Relaxed structures from a DFT study of these cases:
- Nb (Im-3m)
- pseudomorphic Nb on Mo(100)

They can include metastable forms and reference structures, such as a clean host or a free molecule. Learned potentials proposed many of the starting structures, and made any amorphous part.

Whole layers (Mo10Nb), relaxed in r2SCAN+rVV10 with the first 2 atoms held:
11
Lattice="3.1433 0 0 0 3.1433 0 0 0 36.1" pbc="T T F"
Mo 0 0 2
Mo 1.572 1.572 3.572
Mo 0 0 5.131
Mo 1.572 1.572 6.695
Mo 0 0 8.283
Mo 1.572 1.572 9.839
Mo 0 0 11.427
Mo 1.572 1.572 12.972
Mo 0 0 14.579
Mo 1.572 1.572 16.13
Nb 0 0 17.687

Whole layers (Mo10Nb), relaxed in PBEsol with the first 2 atoms held:
11
Lattice="3.1296 0 0 0 3.1296 0 0 0 35.9426" pbc="T T F"
Mo 0 0 1.991
Mo 1.565 1.565 3.556
Mo 0 0 5.107
Mo 1.565 1.565 6.662
Mo 0 0 8.243
Mo 1.565 1.565 9.792
Mo 0 0 11.372
Mo 1.565 1.565 12.909
Mo 0 0 14.516
Mo 1.565 1.565 16.055
Nb 0 0 17.594

Whole layers (Mo10Nb), relaxed in rev-vdW-DF2 with the first 2 atoms held:
11
Lattice="3.1486 0 0 0 3.1486 0 0 0 36.161" pbc="T T F"
Mo 0 0 2.003
Mo 1.574 1.574 3.578
Mo 0 0 5.141
Mo 1.574 1.574 6.704
Mo 0 0 8.295
Mo 1.574 1.574 9.852
Mo 0 0 11.442
Mo 1.574 1.574 12.988
Mo 0 0 14.604
Mo 1.574 1.574 16.154
Nb 0 0 17.706

Whole layers (Mo10Nb), relaxed in RPBE with the first 2 atoms held:
11
Lattice="3.1749 0 0 0 3.1749 0 0 0 36.4628" pbc="T T F"
Mo 0 0 2.02
Mo 1.587 1.587 3.608
Mo 0 0 5.185
Mo 1.587 1.587 6.76
Mo 0 0 8.365
Mo 1.587 1.587 9.935
Mo 0 0 11.539
Mo 1.587 1.587 13.097
Mo 0 0 14.726
Mo 1.587 1.587 16.291
Nb 0 0 17.85

Whole layers (Mo10Nb2, net moment 1.1 μB), relaxed in r2SCAN+rVV10 with the first 2 atoms held:
12
Lattice="3.1433 0 0 0 3.1433 0 0 0 36.1" pbc="T T F"
Mo 0 0 2
Mo 1.572 1.572 3.572
Mo 0 0 5.127
Mo 1.572 1.572 6.7
Mo 0.001 0.001 8.275
Mo 1.572 1.572 9.845
Mo 0.001 0.001 11.417
Mo 1.573 1.573 12.994
Mo 0.001 0.001 14.554
Mo 1.573 1.573 16.142
Nb 0.001 0.001 17.755
Nb 1.573 1.573 19.456

Whole layers (Mo10Nb2), relaxed in PBEsol with the first 2 atoms held:
12
Lattice="3.1296 0 0 0 3.1296 0 0 0 35.9426" pbc="T T F"
Mo 0 0 1.991
Mo 1.565 1.565 3.556
Mo 0 0 5.101
Mo 1.565 1.565 6.669
Mo 0 0 8.232
Mo 1.565 1.565 9.798
Mo 0 0 11.361
Mo 1.565 1.565 12.935
Mo 0 0 14.48
Mo 1.565 1.565 16.071
Nb 0 0 17.668
Nb 1.565 1.565 19.34

Whole layers (Mo10Nb2), relaxed in rev-vdW-DF2 with the first 2 atoms held:
12
Lattice="3.1486 0 0 0 3.1486 0 0 0 36.161" pbc="T T F"
Mo 0 0 2.003
Mo 1.574 1.574 3.578
Mo 0 0 5.136
Mo 1.575 1.575 6.712
Mo 0.002 0.002 8.285
Mo 1.576 1.576 9.859
Mo 0.003 0.003 11.433
Mo 1.577 1.577 13.016
Mo 0.003 0.003 14.572
Mo 1.578 1.578 16.17
Nb 0.004 0.004 17.781
Nb 1.578 1.578 19.47

Whole layers (Mo10Nb2), relaxed in RPBE with the first 2 atoms held:
12
Lattice="3.1749 0 0 0 3.1749 0 0 0 36.4628" pbc="T T F"
Mo 0 0 2.02
Mo 1.587 1.587 3.608
Mo 0 0 5.18
Mo 1.588 1.588 6.767
Mo 0 0 8.355
Mo 1.588 1.588 9.941
Mo 0 0 11.528
Mo 1.588 1.588 13.123
Mo 0.001 0.001 14.695
Mo 1.588 1.588 16.302
Nb 0.001 0.001 17.931
Nb 1.588 1.588 19.637

Whole layers (Mo10Nb3, net moment 0.8 μB), relaxed in r2SCAN+rVV10 with the first 2 atoms held:
13
Lattice="3.1433 0 0 0 3.1433 0 0 0 36.1" pbc="T T F"
Mo 0 0 2
Mo 1.572 1.572 3.572
Mo 0.001 0.001 5.133
Mo 1.573 1.573 6.698
Mo 0.002 0.002 8.284
Mo 1.574 1.574 9.836
Mo 0.003 0.003 11.432
Mo 1.575 1.575 12.981
Mo 0.004 0.004 14.583
Mo 1.576 1.576 16.109
Nb 0.005 0.005 17.789
Nb 1.576 1.576 19.504
Nb 0.005 0.005 21.129

Whole layers (Mo10Nb3), relaxed in PBEsol with the first 2 atoms held:
13
Lattice="3.1296 0 0 0 3.1296 0 0 0 35.9426" pbc="T T F"
Mo 0 0 1.991
Mo 1.565 1.565 3.556
Mo 0 0 5.106
Mo 1.565 1.565 6.667
Mo 0 0 8.242
Mo 1.565 1.565 9.789
Mo 0.001 0.001 11.376
Mo 1.565 1.565 12.921
Mo 0.001 0.001 14.514
Mo 1.565 1.565 16.034
Nb 0.001 0.001 17.705
Nb 1.566 1.566 19.403
Nb 0.001 0.001 21.009

Whole layers (Mo10Nb3), relaxed in rev-vdW-DF2 with the first 2 atoms held:
13
Lattice="3.1486 0 0 0 3.1486 0 0 0 36.161" pbc="T T F"
Mo 0 0 2.003
Mo 1.574 1.574 3.578
Mo 0 0 5.141
Mo 1.574 1.574 6.709
Mo 0 0 8.294
Mo 1.574 1.574 9.849
Mo 0 0 11.447
Mo 1.575 1.575 13.001
Mo 0 0 14.604
Mo 1.575 1.575 16.134
Nb 0 0 17.814
Nb 1.575 1.575 19.526
Nb 0 0 21.147

Whole layers (Mo10Nb3), relaxed in RPBE with the first 2 atoms held:
13
Lattice="3.1749 0 0 0 3.1749 0 0 0 36.4628" pbc="T T F"
Mo 0 0 2.02
Mo 1.587 1.587 3.608
Mo 0 0 5.185
Mo 1.587 1.587 6.764
Mo 3.174 3.174 8.364
Mo 1.587 1.587 9.931
Mo 3.174 3.174 11.542
Mo 1.587 1.587 13.108
Mo 3.174 3.174 14.726
Mo 1.587 1.587 16.268
Nb 3.174 3.174 17.965
Nb 1.587 1.587 19.701
Nb 0 0 21.335

Whole layers (Mo10Nb, net moment 0.4 μB), relaxed in r2SCAN+rVV10 with the first 2 atoms held:
11
Lattice="3.1433 0 0 0 3.1433 0 0 0 36.1" pbc="T T F"
Mo 0 0 2
Mo 1.572 1.572 3.572
Mo 0 0 5.123
Mo 1.572 1.572 6.701
Mo 0 0 8.275
Mo 1.572 1.572 9.849
Mo 0 0 11.415
Mo 1.572 1.572 12.997
Mo 0 0 14.552
Nb 1.572 1.572 16.21
Mo 0 0 17.701

Whole layers (Mo10Nb), relaxed in PBEsol with the first 2 atoms held:
11
Lattice="3.1296 0 0 0 3.1296 0 0 0 35.9426" pbc="T T F"
Mo 0 0 1.991
Mo 1.565 1.565 3.556
Mo 0 0 5.102
Mo 1.565 1.565 6.667
Mo 0 0 8.238
Mo 1.565 1.565 9.8
Mo 0 0 11.365
Mo 1.565 1.565 12.928
Mo 0 0 14.491
Nb 1.565 1.565 16.13
Mo 0 0 17.584

Whole layers (Mo10Nb), relaxed in rev-vdW-DF2 with the first 2 atoms held:
11
Lattice="3.1486 0 0 0 3.1486 0 0 0 36.161" pbc="T T F"
Mo 0 0 2.003
Mo 1.574 1.574 3.578
Mo 0 0 5.135
Mo 1.574 1.574 6.71
Mo 0 0 8.29
Mo 1.574 1.574 9.861
Mo 0 0 11.435
Mo 1.574 1.574 13.009
Mo 0 0 14.579
Nb 1.574 1.574 16.232
Mo 0 0 17.702

Whole layers (Mo10Nb, net moment 0.6 μB), relaxed in RPBE with the first 2 atoms held:
11
Lattice="3.1749 0 0 0 3.1749 0 0 0 36.4628" pbc="T T F"
Mo 0 0 2.02
Mo 1.587 1.587 3.608
Mo 0 0 5.178
Mo 1.587 1.587 6.766
Mo 0 0 8.358
Mo 1.587 1.587 9.944
Mo 0 0 11.529
Mo 1.587 1.587 13.122
Mo 0 0 14.695
Nb 1.587 1.587 16.372
Mo 0 0 17.857
